Relaxed crystal structures

V3O7(OH) (P21/m), relaxed in r2SCAN+rVV10:
{"group": "P2_1/m", "cell": {"a": 6.379, "b": 3.558, "c": 11.952, "beta": 104.4}, "sites": [["V", "2e", 0.1499, 0.25, 0.4197], ["V", "2e", 0.2589, 0.25, 0.6851], ["V", "2e", 0.3003, 0.25, 0.9634], ["O", "2e", 0.0938, 0.25, 0.8279], ["O", "2e", 0.171, 0.25, 0.0589], ["O", "2e", 0.279, 0.25, 0.3238], ["O", "2e", 0.3498, 0.25, 0.5578], ["O", "2e", 0.4709, 0.25, 0.789], ["O", "2e", 0.6133, 0.25, 0.0435], ["O", "2e", 0.8383, 0.25, 0.3252], ["O", "2e", 0.9314, 0.25, 0.5701], ["H", "2e", 0.9397, 0.25, 0.8237]]}

AlGeTe3 (P-31m), relaxed in r2SCAN+rVV10:
{"group": "P-31m", "cell": {"a": 6.935, "c": 7.166}, "sites": [["Al", "2c", "1/3", "2/3", 0], ["Ge", "2e", 0, 0, 0.1662], ["Te", "6k", 0.3623, 0, 0.2469]]}

AlGeTe3 (R-3), relaxed in r2SCAN+rVV10:
{"group": "R-3", "cell": {"a": 6.934, "c": 21.259}, "sites": [["Al", "6c", 0, 0, 0.3338], ["Ge", "6c", 0, 0, 0.0562], ["Te", "18f", -0.002, 0.3621, 0.0831]]}

SiAs2 (Pbam), relaxed in r2SCAN+rVV10:
{"group": "Pbam", "cell": {"a": 10.171, "b": 15.047, "c": 3.65}, "sites": [["Si", "4g", 0.0918, 0.1462, 0], ["Si", "4h", 0.1897, 0.7641, 0.5], ["As", "4g", 0.1671, 0.2942, 0], ["As", "4g", 0.2277, 0.5449, 0], ["As", "4h", 0.0472, 0.8896, 0.5], ["As", "4h", 0.0983, 0.6141, 0.5]]}

SiAs2 (Pbam), relaxed in rev-vdW-DF2:
{"group": "Pbam", "cell": {"a": 10.145, "b": 14.903, "c": 3.686}, "sites": [["Si", "4g", 0.0852, 0.1437, 0], ["Si", "4h", 0.1978, 0.765, 0.5], ["As", "4g", 0.1566, 0.2955, 0], ["As", "4g", 0.2312, 0.5417, 0], ["As", "4h", 0.0552, 0.8939, 0.5], ["As", "4h", 0.1011, 0.6138, 0.5]]}

ScInTe3 (Cmc21), relaxed in r2SCAN+rVV10:
{"group": "Cmc2_1", "cell": {"a": 4.281, "b": 21.829, "c": 7.065}, "sites": [["Sc", "4a", 0, 0.1675, 0], ["In", "4a", 0, 0.3809, 0.0804], ["Te", "4a", 0, 0.0582, 0.7542], ["Te", "4a", 0, 0.2683, 0.2816], ["Te", "4a", 0, 0.3964, 0.695]]}

ScInTe3 (R3m), relaxed in r2SCAN+rVV10:
{"group": "R3m", "cell": {"a": 4.285, "c": 31.119}, "sites": [["Sc", "3a", 0, 0, 0.714], ["In", "3a", 0, 0, 0.5223], ["Te", "3a", 0, 0, -0.0005], ["Te", "3a", 0, 0, 0.4343], ["Te", "3a", 0, 0, 0.2321]]}

Bi4GeTe7 (P-3m1), relaxed in r2SCAN+rVV10:
{"group": "P-3m1", "cell": {"a": 4.359, "c": 24.436}, "sites": [["Bi", "2d", "1/3", "2/3", 0.1523], ["Bi", "2d", "1/3", "2/3", 0.4159], ["Ge", "1a", 0, 0, 0], ["Te", "1b", 0, 0, 0.5], ["Te", "2c", 0, 0, 0.2231], ["Te", "2d", "1/3", "2/3", 0.6549], ["Te", "2d", "1/3", "2/3", 0.9329]]}
